Relaxed crystal structures

HfPtSn (F-43m), relaxed in r2SCAN+rVV10:
{"group": "F-43m", "cell": {"a": 6.319}, "sites": [["Hf", "4a", 0, 0, 0], ["Sn", "4b", 0.5, 0.5, 0.5], ["Pt", "4c", 0.25, 0.25, 0.25]]}

CuInHfS4 (Imma), relaxed in r2SCAN+rVV10:
{"group": "Imma", "cell": {"a": 7.368, "b": 7.289, "c": 10.588}, "sites": [["Hf", "4a", 0, 0, 0], ["In", "4d", 0.25, 0.25, 0.75], ["Cu", "4e", 0, 0.25, 0.371], ["S", "8h", 0, 0.9976, 0.2419], ["S", "8i", 0.2414, 0.25, 1.0049]]}

Mg2HfS4 (Cmmm), relaxed in r2SCAN+rVV10:
{"group": "Cmmm", "cell": {"a": 7.333, "b": 10.449, "c": 3.644}, "sites": [["Hf", "2a", 0, 0, 0], ["Mg", "4f", 0.25, 0.25, 0.5], ["S", "4h", 0.2418, 0, 0.5], ["S", "4i", 0, 0.2434, 0]]}

Mg2HfTe4 (Cmmm), relaxed in r2SCAN+rVV10:
{"group": "Cmmm", "cell": {"a": 8.389, "b": 11.839, "c": 4.103}, "sites": [["Hf", "2a", 0, 0, 0], ["Mg", "4f", 0.25, 0.25, 0.5], ["Te", "4h", 0.2455, 0, 0.5], ["Te", "4i", 0, 0.2456, 0]]}

BaHfSe3 (Pnma), relaxed in r2SCAN+rVV10:
{"group": "Pnma", "cell": {"a": 9.045, "b": 4.002, "c": 14.945}, "sites": [["Ba", "4c", 0.0671, 0.25, 0.1743], ["Hf", "4c", 0.337, 0.25, 0.941], ["Se", "4c", 0.2144, 0.25, 0.7872], ["Se", "4c", 0.3311, 0.25, 0.5045], ["Se", "4c", 0.4743, 0.25, 0.105]]}

BaHfSe3 (Cmcm), relaxed in r2SCAN+rVV10:
{"group": "Cmcm", "cell": {"a": 3.976, "b": 13.385, "c": 10.144}, "sites": [["Ba", "4c", 0, 0.2573, 0.25], ["Hf", "4a", 0, 0, 0], ["Se", "4c", 0, 0.9479, 0.25], ["Se", "8f", 0, 0.6314, 0.4537]]}
